Relaxed structures: F-43m CdS(110) on Pm-3m BaZrO3(110)

1 cell of CdS(110) on 1 of BaZrO3(110), with [1-10] along [001]; the film is strained by +1.2% and +1.2% in the plane and −1.3% along its normal. The learned potential PET-MAD placed the film on the substrate, for up to three pairs of terminations. DFT then relaxed up to 6 Å on each side of the interface, with the rest of the substrate held and the rest of the film rigid, and the same atoms of each slab alone.

The strained slab of F-43m CdS(110) alone (11 Cd and 11 S atoms), relaxed in r2SCAN+rVV10:
22
Lattice="4.1947 0 0 0 5.9322 0 0 0 34.56" pbc="T T F"
S 2.007 1.63 6.941
Cd 4.104 2.757 7.572
Cd 2.005 0.197 9
S 4.101 4.687 9.152
S 2.003 1.704 11.116
Cd 4.1 3.153 11.2
Cd 2.001 0.231 13.188
S 4.098 4.712 13.187
S 2.001 1.746 15.233
Cd 4.098 3.197 15.234
Cd 2.001 0.231 17.28
S 4.098 4.712 17.279
S 2.001 1.746 19.326
Cd 4.098 3.197 19.327
Cd 2.001 0.231 21.373
S 4.098 4.712 21.372
S 2.002 1.706 23.445
Cd 4.1 3.155 23.359
S 4.101 4.688 25.407
Cd 2.005 0.197 25.56
Cd 4.102 2.755 26.987
S 2.005 1.627 27.619
